Relaxed point defects in In2GeTe6 (C2/c)

Each is one defect in a periodic cell, named by the atoms that it adds and removes. Nearby atoms may have rearranged, and its site needn't be the most stable one. Unless it was free, the lattice is the bulk crystal's, which may come from another functional.

One In vacancy (Ge8In15Te48), relaxed in r2SCAN+rVV10:
71
Lattice="14.4436 0 0.3546 20.8438 0 14.2055 -18.4653 -13.7007 6.3936" pbc="T T T"
Te 1.208 -0.578 0.762
Te 4.387 -2.95 2.021
Te 11.921 -1.33 2.452
In -6.451 -5.74 2.759
In 9.482 -1.176 3.935
Te 5.36 -5.908 4.353
Te -1.298 -4.13 4.506
Te -4.694 -7.019 4.7
Te -1.08 -8.676 4.816
Te 8.753 -3.214 5.763
Te 16.474 -1.287 5.793
Ge 10.897 -4.751 5.982
Te 2.054 -6.306 6.076
Te 20.132 -0.12 6.052
In 5.973 -7.99 6.307
In 13.844 -1.904 6.502
In -7.126 -12.829 7.008
Te 8.23 -6.919 7.582
Te 11.431 -0.79 7.647
Te 3.504 -7.972 7.797
Te 4.869 -3.676 7.755
Ge 17.228 -2.107 8.136
In 14.322 -5.652 8.197
Te 11.533 -5.422 8.404
Te -10.939 -13.584 8.73
Te -7.951 -10.852 8.784
Te -1.597 -9.718 8.79
Te 0.172 -11.82 9.11
Te 14.897 -2.969 9.115
Ge -5.267 -10.725 9.221
In 4.305 -5.709 9.606
Te 22.538 -1.084 9.627
Te 0.396 -7.53 9.903
Te -5.056 -13.305 10.423
Te 6.645 -6.925 10.528
In 20.074 -1.009 11.153
Ge 0.935 -11.457 11.576
Te 16.487 -5.556 11.648
Te 9.524 -3.959 11.571
Te 3.123 -9.976 11.711
In 11.901 -9.302 11.829
Te 9.174 -9.461 11.938
Te 6.232 -12.713 12.581
Ge 21.614 -4.923 12.551
Te 19.543 -3.338 12.613
Te 26.984 -1.445 12.921
Te 12.603 -6.526 13.032
Te -1.095 -11.033 13.081
Te 30.377 -0.325 13.059
In 24.217 -1.537 13.458
In 16.771 -7.718 13.559
In 3.667 -12.596 14.011
In 10.294 -5.28 14.25
Te 14.162 -7.852 14.946
Te 22.053 -5.898 14.91
Te 7.037 -9.773 15.163
Te 15.186 -3.661 15.232
Ge 27.553 -2.077 15.361
Te 18.449 -6.78 15.574
Te 2.654 -10.693 15.844
Te -0.416 -13.685 15.882
Te 10.565 -12.35 15.866
In 7.828 -12.208 16.484
Te 10.458 -7.68 16.491
Ge 19.139 -9.107 16.557
Te 5.369 -13.038 17.754
In 22.494 -8.596 18.231
Ge 11.111 -11.782 18.325
Te 13.175 -10.207 18.614
Te 8.747 -11.037 19.241
Te 16.462 -12.707 20.009

Ga in place of one Ge atom (GaGe5In12Te36, charge +1), loosely relaxed in r2SCAN+rVV10:
54
Lattice="10.4219 0 7.1028 0 13.7007 0 -11.2435 6.8504 6.5709" pbc="T T T"
Te 0.514 12.936 1.015
Ga -0.8 4.806 1.398
Te 1.515 3.552 1.513
Te -3.268 8.187 2.05
Te -3.11 3.872 2.217
Te -2.853 12.985 2.542
Te -0.061 6.968 2.974
In 0.989 1.311 3.111
In -5.301 11.915 3.624
Te 3.576 14.163 3.575
In 2.078 5.311 3.977
Te -1.556 14.649 4.381
Ge -2.674 8.844 4.476
Te -0.525 10.298 4.64
Te 5.996 7.869 4.668
Te -8.055 16.94 4.781
Te 6.174 3.305 5.039
Te -4.962 9.704 5.412
Ge 3.934 2.03 5.594
Te -1.788 6.575 5.596
Te 1.614 3.288 5.874
Te -4.927 14.346 5.925
Te -5.417 6.04 6.012
Te 2.577 7.584 6.134
In -1.085 12.427 6.351
In -8.139 19.253 6.427
Te 1.556 13.113 6.789
In 6.514 5.493 6.864
Te -9.688 14.094 6.978
In 7.167 1.709 7.445
In 0.019 7.97 7.352
In -7.172 15.315 7.393
Te -3.572 12.692 7.709
Te 4.555 14.538 7.796
Te 3.873 5.908 7.925
Te -2.687 17.228 8.149
Te 4.226 10.405 8.256
Ge -4.869 18.683 8.299
Ge 1.887 11.513 8.797
Te -0.405 10.213 9
Te -7.18 17.603 9.019
Te 0.556 5.879 9.474
Te -6.67 13.089 9.463
In -2.916 14.822 9.658
Te -0.148 14.579 9.808
In 4.397 8.11 9.928
Te -4.203 6.796 10.013
In -2.019 18.973 10.683
Te 2.435 12.59 11.108
Te 1.83 7.652 11.217
Ge 0.043 15.757 12.097
Te -2.062 12.522 12.683
Te -2.174 16.985 12.653
Te -1.562 7.736 12.826

Ga in place of one Ge atom (GaGe5In12Te36, atomic moments summing to 0.6 μB), loosely relaxed in r2SCAN+rVV10:
54
Lattice="10.4219 0 7.1028 0 13.7007 0 -11.2435 6.8504 6.5709" pbc="T T T"
Te 0.548 12.946 1.035
Ga -0.753 4.762 1.374
Te 1.554 3.524 1.508
Te -3.042 3.899 2.309
Te -2.845 12.908 2.538
Te -0.045 6.955 2.935
In 0.992 1.324 3.173
In -5.284 11.816 3.573
Te 3.623 14.194 3.559
In 2.094 5.305 3.966
Ge -2.717 8.721 4.355
Te -1.565 14.574 4.385
Te 6 7.9 4.694
Te -0.54 10.231 4.68
Te -8.013 16.96 4.791
Te 6.191 3.461 5.183
Te -5.039 9.611 5.361
Te -1.753 6.461 5.537
Ge 3.985 2.07 5.605
Te 1.606 3.259 5.852
Te -4.953 14.313 5.935
Te -5.406 6.054 6.149
Te 2.599 7.537 6.139
In -8.174 19.38 6.278
In -1.066 12.401 6.375
Te 1.579 13.115 6.755
Te -9.659 14.067 6.94
In 6.614 5.772 7.07
In -0.035 8.17 7.095
In -7.173 15.344 7.41
In 7.154 1.827 7.453
Te -3.561 12.691 7.725
Te 4.576 14.527 7.801
Te 3.805 5.835 7.952
Te 4.218 10.344 8.221
Te -2.795 17.24 8.177
Ge -4.986 18.66 8.452
Ge 1.901 11.515 8.773
Te 7.179 8.237 8.884
Te -0.411 10.244 8.997
Te -7.302 17.59 9.074
Te 0.457 5.955 9.411
Te -6.651 13.1 9.483
In -2.898 14.842 9.702
Te -0.126 14.585 9.795
In 4.426 8.041 9.918
Te -4.31 6.719 10.238
In -2.012 18.987 10.701
Te 2.489 12.623 11.062
Te 1.751 7.685 11.175
Ge 0.087 15.758 12.085
Te -2.003 12.349 12.609
Te -2.131 16.976 12.657
Te -1.576 7.757 12.88

Sb in place of one Te atom (Ge6In12SbTe35, charge -1), relaxed in r2SCAN+rVV10:
54
Lattice="10.4219 0 7.1028 0 13.7007 0 -11.2435 6.8504 6.5709" pbc="T T T"
Te 0.653 12.863 0.948
Te 1.312 3.565 1.337
Ge -0.949 4.863 1.642
Te -3.274 3.662 1.993
Te -2.655 12.955 2.427
Te -3.342 7.684 2.749
Te 3.709 0.762 2.982
In 1.007 1.422 3.245
In -5.133 12.099 3.477
In 2.056 5.247 3.837
Te -0.578 6.114 3.881
Sb -1.623 14.853 4.262
Te 5.871 7.68 4.494
Te 6.452 3.211 4.834
Te -0.705 10.188 4.786
Ge -2.947 8.836 5.041
Ge 4.194 1.933 5.233
Te -5.244 10.044 5.428
Te 1.967 3.2 5.762
Te -4.739 14.355 5.883
Te 2.51 7.616 6.005
In -1.044 12.734 6.042
Te -5.455 6.163 6.193
In -8.1 19.051 6.327
Te 8.995 6.149 6.548
Te 1.665 13.038 6.54
In 6.333 5.377 6.636
In -7.182 15.178 7.044
Te -2.451 7.389 7.137
In 0.087 8.504 7.242
Te -9.844 14.437 7.174
In 7.308 1.443 7.334
Te 4.71 14.218 7.339
Te -3.351 12.81 7.729
Te 3.861 6.064 7.871
Te -2.69 17.283 8.011
Te 4.342 10.437 8.206
Ge -4.947 18.568 8.373
Ge 2.066 11.682 8.709
Te -7.227 17.357 8.833
Te -6.718 12.902 9.247
Te -0.09 10.39 9.265
Te 0.542 6.003 9.374
Te -0.204 14.402 9.823
In -2.892 15.102 9.794
In 4.367 8.281 10.034
In -1.92 19.089 10.623
Te -4.569 19.882 10.558
Te 2.674 12.976 10.876
Te 1.893 7.555 11.253
Te 2.439 16.877 11.642
Ge 0.138 15.673 12.044
Te -2.147 16.913 12.393
Te -1.405 7.641 12.738

Sb in place of one Te atom (Ge6In12SbTe35, charge +1), relaxed in r2SCAN+rVV10:
54
Lattice="10.4219 0 7.1028 0 13.7007 0 -11.2435 6.8504 6.5709" pbc="T T T"
Te 0.52 12.896 1.039
Te 1.416 3.544 1.442
Ge -0.825 4.919 1.501
Te -3.221 8.146 2.096
Te -3.124 3.835 2.159
Te -2.843 13.042 2.5
Sb -0.123 7.08 2.961
In 0.973 1.368 3.148
Te 3.611 0.584 3.385
In -5.287 11.981 3.587
In 2.002 5.467 4.022
Te -1.564 14.65 4.393
Ge -2.672 8.877 4.519
Te -0.512 10.319 4.547
Te 5.988 7.826 4.668
Te -8.061 16.905 4.801
Te 6.242 3.303 4.98
Te -4.979 9.785 5.384
Ge 3.992 2.036 5.484
Te -1.854 6.647 5.733
Te 1.687 3.289 5.802
Te -4.918 14.346 5.921
Te -5.463 6.14 6.118
Te 2.584 7.655 6.167
In -1.07 12.384 6.342
In -8.154 19.211 6.448
In 6.475 5.514 6.76
Te 1.537 13.199 6.779
Te -9.717 14.093 7.038
In 7.194 1.67 7.383
In 0.028 7.934 7.421
In -7.159 15.253 7.409
Te -3.542 12.737 7.723
Te 4.585 14.467 7.661
Te 3.891 5.955 7.929
Te -2.692 17.261 8.116
Te 4.273 10.448 8.222
Ge -4.9 18.656 8.342
Ge 1.928 11.549 8.739
Te -0.37 10.253 8.942
Te -7.19 17.535 9.034
Te 0.563 5.874 9.504
Te -6.666 13.024 9.476
In -2.914 14.926 9.689
In 4.428 8.171 9.948
Te -0.177 14.508 9.872
Te -4.305 6.691 10.164
In -1.995 19.018 10.754
Te 2.436 12.59 11.073
Te 1.853 7.66 11.227
Ge 0.04 15.724 12.135
Te -2.202 16.932 12.631
Te -2.051 12.471 12.721
Te -1.519 7.683 12.816

Sb in place of one Te atom (Ge6In12SbTe35, atomic moments summing to 0.6 μB), loosely relaxed in r2SCAN+rVV10:
54
Lattice="10.4219 0 7.1028 0 13.7007 0 -11.2435 6.8504 6.5709" pbc="T T T"
Te 0.689 12.998 0.957
Te 1.463 3.72 1.268
Ge -0.83 4.833 1.733
Te -2.827 3.207 2.376
Te -2.518 12.838 2.538
Te -3.379 7.559 2.863
Te 3.724 0.722 3.074
In 1.092 1.645 3.16
In -5.064 12.394 3.715
In 2.117 5.431 3.963
Te -0.584 6.069 3.994
Sb -1.616 14.979 4.136
Te 5.819 7.805 4.24
Te -0.715 10.05 4.838
Te 6.494 3.217 5.013
Ge -3.005 8.819 5.1
Ge 4.195 1.959 5.289
Te -5.28 10.112 5.425
Te -4.797 14.79 5.506
Te 1.979 3.26 5.75
Te 2.556 7.713 6.026
In 6.238 5.763 6.221
Te -5.491 6.172 6.181
In -8.131 19.05 6.318
Te 1.625 12.947 6.411
In -7.259 15.32 6.62
Te 8.951 6.077 6.669
In -0.872 11.865 7.004
Te -9.825 14.496 7.207
In 7.311 1.302 7.31
Te -2.66 7.547 7.331
In 0.041 8.174 7.291
Te 4.649 14.29 7.445
Te -3.426 12.702 7.571
Te 3.954 6.145 7.833
Te -2.698 17.351 7.988
Te 4.576 10.536 8.187
Ge -5.01 18.563 8.366
Ge 2.284 11.684 8.603
Te -7.253 17.263 8.704
Te -6.785 12.867 9.124
Te 0.12 10.285 9.203
Te 0.538 5.955 9.346
In -2.946 14.888 9.342
In 4.4 8.427 10.032
Te -0.371 14.205 10.022
In -1.969 19.005 10.619
Te -4.635 19.81 10.604
Te 2.648 13.047 10.752
Te 1.906 7.577 11.16
Te 2.115 17.002 11.487
Ge -0.088 15.705 12.123
Te -2.318 16.938 12.471
Te -1.409 7.645 12.684

One Te vacancy (Ge8In16Te47), relaxed in r2SCAN+rVV10:
71
Lattice="14.4436 0 0.3546 20.8438 0 14.2055 -18.4653 -13.7007 6.3936" pbc="T T T"
Ge 7.27 -1.911 1.135
Te 1.987 -1.731 1.339
Te 5.783 -3.688 2.49
Te 11.638 -1.181 2.647
Te -4.767 -6.447 4.205
In 9.345 -0.674 4.193
Te -1.343 -3.933 4.439
Te -1.422 -8.43 4.922
Te 4.608 -5.956 4.855
In 1.362 -8.398 5.147
Te -12.279 -11.104 5.597
Te 16.826 -1.725 5.555
Ge 10.709 -4.428 5.901
Te 8.592 -2.839 5.864
In 14.008 -1.525 6.15
Te 20.077 -0.254 6.413
In 5.928 -7.781 6.479
In -7.043 -11.58 6.553
Te -4.352 -10.847 7.284
In 14.033 -5.079 7.279
Te 8.549 -7.399 7.41
Te 1.609 -6.875 7.449
Te 11.592 -0.479 7.638
Te 4.581 -3.915 8.14
Ge 17.121 -2.089 8.099
Te 11.393 -5.143 8.285
Te 4.341 -8.752 8.576
In -3.043 -12.958 8.787
Te 14.683 -2.753 8.845
Te -11.152 -13.437 8.908
Te -8.195 -10.592 9.03
Ge 8.59 -9.214 9.328
Te -0.405 -11.809 9.407
Te -0.956 -9.129 9.383
Te 22.851 -1.18 9.352
Te 17.839 -0.255 9.792
In 20.162 -1.788 10.105
Te -5.113 -13.129 10.653
Te 6.375 -6.585 10.93
In 18.594 -4.944 11.178
Te 16.002 -5.649 11.607
Te 2.543 -10.186 11.809
Te 9.722 -4.034 11.788
Te 9.126 -8.985 11.864
Ge 0.436 -11.782 12.022
In 11.866 -9.291 12.012
Te 6.151 -12.376 12.818
Te 19.926 -2.88 12.792
Te 27.283 -1.566 12.932
Ge 21.762 -4.85 12.977
Te 12.618 -6.645 13.087
In 16.637 -7.635 13.445
In 24.507 -1.451 13.351
Te -1.625 -11.208 13.453
In 3.493 -12.252 13.998
In 24.997 -5.1 14.718
Te 16.031 -3.099 14.913
Te 14.207 -7.67 15.095
Te 18.68 -6.819 15.153
Te 22.407 -5.881 15.334
Te 6.996 -9.828 15.427
Te 2.694 -10.615 16.116
Te 10.089 -12.527 16.274
In 14.709 -5.106 16.385
Ge 19.149 -8.95 16.601
Te 9.762 -7.826 17.109
In 7.52 -11.908 17.21
Te 4.996 -13.185 17.973
Ge 10.897 -11.766 18.619
Te 12.876 -9.976 18.566
Te 12.177 -13.63 19.932

One interstitial H atom (Ge6HIn12Te36, charge +1), relaxed in r2SCAN+rVV10:
55
Lattice="10.4219 0 7.1028 0 13.7007 0 -11.2435 6.8504 6.5709" pbc="T T T"
Te 0.524 12.801 0.978
Te 1.408 3.507 1.401
Ge -0.87 4.786 1.432
Te -3.137 3.744 2.164
Te -2.747 12.958 2.495
Te -3.382 7.799 2.577
Te 3.828 0.83 3.104
In 1.076 1.229 3.079
Te -0.223 6.685 3.226
In -5.198 12.072 3.629
In 2.159 5.254 3.956
Te -1.414 14.535 4.372
H -1.095 6.061 4.55
Te 5.87 7.722 4.593
Te -0.724 10.127 4.739
Ge -2.961 8.791 4.933
Te 6.366 3.289 4.981
Ge 4.101 2.019 5.386
Te -5.246 9.942 5.493
Te 1.769 3.177 5.782
Te -4.723 14.393 5.85
Te 2.527 7.587 6.053
Te 9.083 5.931 6.295
Te -5.607 6.343 6.415
Te 1.725 12.999 6.409
In -8.191 19.069 6.374
In -0.947 12.278 6.545
In 6.361 5.483 6.759
Te -2.395 7.053 6.797
Te -9.625 14.092 6.868
In -7.117 15.24 7.099
In 0.036 8.296 7.283
In 7.226 1.572 7.41
Te 4.588 14.435 7.579
Te -3.438 12.842 7.758
Te 3.807 5.991 7.926
Te -2.846 17.287 8.082
Te 4.429 10.397 8.217
Ge -5.078 18.618 8.522
Ge 2.166 11.668 8.586
Te -7.356 17.364 8.916
Te -0.141 10.472 9.033
Te -6.657 12.933 9.308
Te 0.518 6.043 9.421
Te -0.183 14.501 9.674
In -2.892 15.108 9.892
In 4.293 8.231 10.043
In -1.974 18.963 10.579
Te -4.573 19.896 10.712
Te 2.574 12.891 10.821
Te 1.796 7.659 11.298
Te 2.483 16.929 11.669
Ge 0.22 15.634 11.96
Te -2.051 16.838 12.454
Te -1.541 7.612 12.803

One interstitial H atom (Ge6HIn12Te36, charge -1), loosely relaxed in r2SCAN+rVV10:
55
Lattice="10.4219 0 7.1028 0 13.7007 0 -11.2435 6.8504 6.5709" pbc="T T T"
Te 0.72 12.567 1.105
Te 1.274 3.611 1.267
Ge -1.017 4.881 1.634
Te -3.261 3.563 1.919
Te -2.696 12.843 2.332
H 1.184 11.577 2.408
Te -3.449 7.578 2.823
Te 3.767 0.641 3.038
In 1.09 1.343 2.98
In -5.101 12.123 3.598
In 2.044 5.267 3.794
Te -0.616 6.082 3.888
Te -1.411 14.465 4.209
Te 5.894 7.663 4.421
Te 6.216 3.367 4.675
Te -0.752 10.014 4.685
Ge -3.033 8.781 5.076
Ge 4.094 1.929 5.255
Te -5.31 10.022 5.471
Te 1.812 3.141 5.639
Te -4.646 14.351 5.751
Te 2.524 7.598 5.947
Te -5.533 6.23 6.287
In -0.891 12.25 6.387
Te 1.764 13.042 6.418
In -8.037 18.803 6.533
In 6.308 5.411 6.63
Te 8.956 6.213 6.557
In 7.33 1.731 6.866
In -7.13 15.027 6.942
Te -9.835 14.422 7.123
Te -2.535 7.408 7.213
In 0.091 8.281 7.23
Te 4.842 14.311 7.366
Te -3.317 12.876 7.692
Te 3.822 6.048 7.841
Te -2.644 17.273 7.803
Te 4.468 10.406 8.189
Ge -4.853 18.485 8.339
Ge 2.216 11.688 8.576
Te -7.065 17.137 8.813
Te -0.039 10.448 9.004
Te -6.693 12.869 9.176
Te 0.472 5.933 9.367
Te -0.294 14.309 9.842
In -2.853 15.39 9.84
In 4.286 8.291 10.059
Te -4.652 19.61 10.662
Te 2.665 12.944 10.789
In -1.883 5.929 10.967
Te 1.87 7.456 11.264
Te 2.467 16.861 11.602
Ge 0.161 15.675 11.99
Te -2.074 17.053 12.276
Te -1.376 8.191 12.522

One interstitial H atom (Ge6HIn12Te36, atomic moments summing to 0.6 μB), loosely relaxed in r2SCAN+rVV10:
55
Lattice="10.4219 0 7.1028 0 13.7007 0 -11.2435 6.8504 6.5709" pbc="T T T"
Te 0.563 12.833 1.035
Te 1.474 3.475 1.435
Ge -0.807 4.741 1.38
Te -3.02 3.742 2.292
Te -3.35 7.868 2.286
Te -2.767 12.935 2.49
Te 3.873 0.914 3.127
Te -0.198 6.748 3.074
In 1.103 1.275 3.207
In -5.214 11.989 3.59
In 2.126 5.295 3.944
H -1.111 6.168 4.418
Te -1.455 14.506 4.382
Te 5.859 7.787 4.681
Te -0.755 10.12 4.729
Ge -2.976 8.693 4.805
Te 6.374 3.5 5.192
Ge 4.157 2.103 5.422
Te -5.27 9.835 5.409
Te 1.76 3.183 5.775
Te -4.753 14.33 5.867
Te 2.44 7.606 6.064
Te -5.619 6.342 6.447
Te 1.713 13.004 6.372
In -8.204 19.081 6.368
In -0.968 12.287 6.531
Te -2.379 6.93 6.681
Te -9.541 13.959 6.772
In 6.483 5.789 7.048
In -0.057 8.324 7.234
In -7.116 15.227 7.153
In 7.213 1.673 7.444
Te 4.602 14.429 7.569
Te -3.444 12.826 7.793
Te 3.644 5.93 7.885
Te -2.879 17.28 8.145
Te 4.43 10.361 8.156
Ge 2.172 11.646 8.529
Ge -5.098 18.621 8.562
Te -7.391 17.374 8.94
Te -0.145 10.47 9.03
Te 0.444 6.032 9.441
Te -6.628 12.959 9.391
Te -0.221 14.497 9.656
In 4.276 8.101 9.9
In -2.921 15.118 9.968
Te 2.581 12.892 10.748
In -1.996 19 10.708
Te -4.61 19.911 10.757
Te 1.783 7.641 11.284
Te 2.484 16.926 11.688
Ge 0.243 15.591 11.952
Te -2.016 16.79 12.525
Te -2.004 12.523 12.698
Te -1.529 7.644 12.874

One interstitial Zn atom (Ge6In12Te36Zn, charge +2), relaxed in r2SCAN+rVV10:
55
Lattice="10.4219 0 7.1028 0 13.7007 0 -11.2435 6.8504 6.5709" pbc="T T T"
Te 0.768 13.151 1.073
Te 1.347 3.605 1.342
Ge -0.949 4.834 1.609
Zn -1.027 11.175 1.696
Te -3.247 3.636 1.972
Te -2.851 13.102 2.31
Te -3.39 7.567 2.589
Te 3.656 0.688 3.1
In 1.097 1.738 3.41
In -5.308 12.096 3.547
In 2.029 5.468 3.884
Te -0.692 6.023 3.895
Te -0.588 10.108 4.169
Te -1.465 14.52 4.293
Te 5.938 7.657 4.418
Te 6.408 3.266 4.704
Ge -2.844 8.816 4.774
Ge 4.175 1.978 5.268
Te -5.132 9.971 5.367
Te 1.947 3.323 5.76
Te -4.754 14.439 5.753
Te 2.572 7.634 6.024
In -0.84 12.191 6.148
Te -5.476 6.194 6.261
Te 9.032 10.097 6.328
Te 9.138 6.008 6.436
In 6.431 5.455 6.529
In -8.03 18.902 6.536
Te 1.502 13.503 6.836
In 7.3 1.732 7.044
Te -2.439 7.515 6.989
In -7.174 15.121 7.071
Te -9.807 14.299 7.291
Te 4.769 14.302 7.375
Te -3.443 12.687 7.463
In 0.224 7.843 7.585
Te 3.95 6.015 7.806
Te 4.353 10.546 8.114
Te -2.645 17.305 8.227
Ge -4.93 18.587 8.428
Te -0.194 10.411 8.684
Ge 2.061 11.744 8.675
Te -7.18 17.284 8.911
Te -6.704 12.855 9.232
In -2.957 14.752 9.415
Te 0.631 5.824 9.584
In 4.362 8.343 9.934
Te -0.247 14.613 9.945
Te -4.592 19.93 10.606
In -2.006 18.991 10.838
Te 2.447 12.754 11.024
Te 1.947 7.635 11.253
Te 2.325 16.857 11.745
Ge 0.035 15.671 12.295
Te -1.402 7.635 12.708

One interstitial Zn atom (Ge6In12Te36Zn), relaxed in r2SCAN+rVV10:
55
Lattice="10.4219 0 7.1028 0 13.7007 0 -11.2435 6.8504 6.5709" pbc="T T T"
Te 0.642 12.808 0.897
Te 1.349 3.389 1.223
Ge -0.9 4.762 1.493
Te -3.167 3.538 1.941
Te -2.698 12.867 2.35
Te -3.476 7.563 2.838
In 1.083 1.122 3.02
Te 3.795 0.684 3.144
Te -0.574 6.036 3.724
In -5.087 12.273 3.692
Te -1.438 14.477 4.245
In 2.108 5.592 4.264
Te 5.885 7.677 4.502
Te -0.684 10.018 4.747
Te -7.959 16.923 4.667
Te 6.026 3.484 4.769
Ge -2.955 8.77 5.063
Ge 3.959 2.022 5.367
Te -5.192 10.089 5.528
Te 1.671 3.204 5.681
Te -4.641 14.463 5.891
Te 2.59 7.755 6.15
Zn -10.327 8.222 6.109
Te -5.65 6.201 6.433
In -0.944 12.299 6.369
Te 8.992 6.114 6.451
Te 1.692 13.133 6.482
In 6.32 5.455 6.763
In 7.221 1.772 6.854
In -8.113 18.68 6.869
In -7.185 15.039 7.022
Te -2.472 7.233 7.101
Te -9.849 14.324 7.131
In 0.067 8.268 7.433
Te 4.734 14.391 7.456
Te -3.322 12.913 7.779
Te 3.864 6.137 8.006
Te -2.657 17.381 8.082
Te 4.485 10.551 8.179
Ge -4.974 18.497 8.516
Ge 2.211 11.763 8.619
Te -7.14 17.062 9.012
Te -0.013 10.497 9.111
Te -6.787 12.923 9.266
Te 0.569 5.983 9.472
Te -0.181 14.478 9.8
In -2.832 15.306 9.966
In 4.362 8.56 10.144
In -1.985 19.318 10.739
Te -4.775 19.583 10.841
Te 2.646 12.959 10.875
Te 2.025 7.441 11.376
Te -1.91 8.423 11.668
Ge 0.185 15.678 12.057
Te -2.072 16.995 12.431

One interstitial Zn atom (Ge6In12Te36Zn, charge +1, atomic moments summing to 0.6 μB), relaxed in r2SCAN+rVV10:
55
Lattice="10.4219 0 7.1028 0 13.7007 0 -11.2435 6.8504 6.5709" pbc="T T T"
Te 0.655 12.8 0.914
Te 1.357 3.325 1.179
Ge -0.88 4.719 1.519
Te -3.154 3.52 1.964
Te -2.688 12.839 2.341
Te -3.426 7.587 2.806
In 1.169 14.759 3.024
Te 4.006 0.81 3.165
Te -0.573 6.003 3.744
In -5.082 12.266 3.689
Te -1.397 14.443 4.218
In 2.121 5.641 4.28
Te 6.227 12.616 4.35
Te 5.85 7.722 4.52
Te 6.053 3.558 4.827
Te -0.656 10.019 4.763
Ge -2.935 8.78 5.05
Ge 4.006 2.085 5.451
Te -5.183 10.082 5.522
Te 1.674 3.192 5.619
Te -4.618 14.489 5.878
Te 2.6 7.769 6.18
Te 9.054 6.05 6.449
In -0.921 12.297 6.395
Te -5.69 6.268 6.485
Te 1.711 13.166 6.486
In 6.352 5.545 6.808
In -8.133 18.668 6.77
In 7.248 1.803 6.857
In -7.189 15.01 6.961
Te -2.46 7.222 7.079
Te -9.863 14.347 7.131
In 0.067 8.277 7.453
Te 4.789 14.358 7.463
Te -3.324 12.928 7.776
Te 3.855 6.118 8.023
Te 4.495 10.543 8.187
Te -2.713 17.441 8.185
Ge -5.083 18.486 8.523
Ge 2.224 11.766 8.614
Te -7.232 17.036 8.944
Te -0.015 10.524 9.108
Te -6.78 12.941 9.276
Te 0.581 5.996 9.473
Te -0.21 14.485 9.809
In -2.868 15.257 9.981
In 4.389 8.525 10.131
In -2.05 19.263 10.681
Te 2.65 12.978 10.862
Te 2.007 7.482 11.358
Te -1.964 8.317 11.59
Te 2.454 16.912 11.696
Ge 0.167 15.7 12.052
Te -2.107 17.017 12.465
Zn 0.039 8.19 13.166

One interstitial Ag atom (AgGe6In12Te36, charge +1), relaxed in r2SCAN+rVV10:
55
Lattice="10.4219 0 7.1028 0 13.7007 0 -11.2435 6.8504 6.5709" pbc="T T T"
Te 0.747 13.116 1.021
Te 1.316 3.626 1.334
Ge -0.972 4.864 1.64
Ag -1.061 10.964 1.699
Te -3.263 3.652 1.996
Te -2.836 13.109 2.356
Te -3.398 7.567 2.679
Te 3.708 0.735 3.04
In 1.092 1.647 3.313
In -5.259 12.147 3.565
In 2.04 5.421 3.864
Te -0.659 6.07 3.906
Te -1.45 14.535 4.33
Te 5.942 7.691 4.445
Te -0.641 10.059 4.352
Te 6.432 3.283 4.751
Ge -2.891 8.808 4.886
Ge 4.196 1.976 5.247
Te -5.184 10.001 5.389
Te 1.944 3.275 5.72
Te -4.742 14.453 5.792
Te 2.526 7.638 6.02
Te -5.446 6.144 6.19
In -0.865 12.18 6.21
Te 9.086 6.067 6.485
In -8.048 18.976 6.483
In 6.391 5.459 6.577
Te 1.572 13.386 6.725
In 7.316 1.69 7.117
Te -2.503 7.503 7.101
In -7.174 15.155 7.069
Te -9.8 14.306 7.217
Te 4.771 14.293 7.357
Te -3.438 12.712 7.518
In 0.175 7.904 7.574
Te 3.909 6.046 7.825
Te 4.386 10.53 8.132
Te -2.649 17.298 8.174
Ge -4.932 18.58 8.389
Ge 2.095 11.729 8.66
Te -0.173 10.425 8.793
Te -7.2 17.327 8.89
Te -6.701 12.899 9.244
In -2.937 14.799 9.467
Te 0.624 5.855 9.561
Te -0.22 14.523 9.883
In 4.362 8.347 9.955
Te -4.552 19.967 10.531
In -1.984 18.99 10.804
Te 2.484 12.783 10.989
Te 1.941 7.645 11.252
Te 2.348 16.875 11.726
Ge 0.06 15.658 12.194
Te -1.404 7.665 12.689
Te -2.197 16.891 12.715

One interstitial Ag atom (AgGe6In12Te36, charge +3), loosely relaxed in r2SCAN+rVV10:
55
Lattice="10.4219 0 7.1028 0 13.7007 0 -11.2435 6.8504 6.5709" pbc="T T T"
Te 0.65 13.171 1.06
Ge -0.866 4.823 1.455
Te 1.408 3.54 1.551
Ag -1.17 11.112 1.766
Te -3.342 8.081 2.074
Te -3.164 3.846 2.171
Te -3.024 13.16 2.492
Te -0.103 6.95 2.991
Te 3.593 0.708 3.228
In 0.936 1.505 3.446
In -5.385 11.851 3.6
In 2.076 5.38 4.082
Te -0.584 10.255 4.383
Ge -2.752 8.779 4.483
Te -1.661 14.611 4.461
Te 5.97 7.834 4.627
Te -8.15 16.892 4.807
Te 6.25 3.353 4.924
Ge 4.047 1.989 5.417
Te -5.026 9.669 5.402
Te -1.82 6.538 5.628
Te 1.716 3.233 5.891
Te -5.015 14.305 5.892
Te -5.423 5.977 5.958
Te 2.499 7.59 6.154
Te 8.936 10.125 6.239
In -1.099 12.262 6.292
In -8.102 19.156 6.486
In 6.439 5.592 6.702
Te 1.381 13.311 6.942
Te -9.759 14.081 7.04
In 7.19 1.793 7.282
In -7.211 15.308 7.405
In -0.017 7.671 7.528
Te -3.642 12.596 7.618
Te 4.654 14.391 7.557
Te 3.839 5.886 7.874
Te 4.196 10.422 8.168
Te -2.651 17.225 8.252
Ge -4.838 18.666 8.258
Ge 1.851 11.494 8.746
Te -0.46 10.165 8.752
Te -7.162 17.604 9.039
Te -6.712 13.034 9.452
In -2.991 14.723 9.501
Te 0.576 5.739 9.603
Te -4.135 6.906 9.828
In 4.33 8.135 9.871
Te -0.24 14.555 9.923
In -2.056 19.083 10.875
Te 2.333 12.418 11.131
Te 1.838 7.65 11.205
Ge -0.072 15.759 12.198
Te -2.038 12.528 12.74
Te -1.511 7.778 12.765
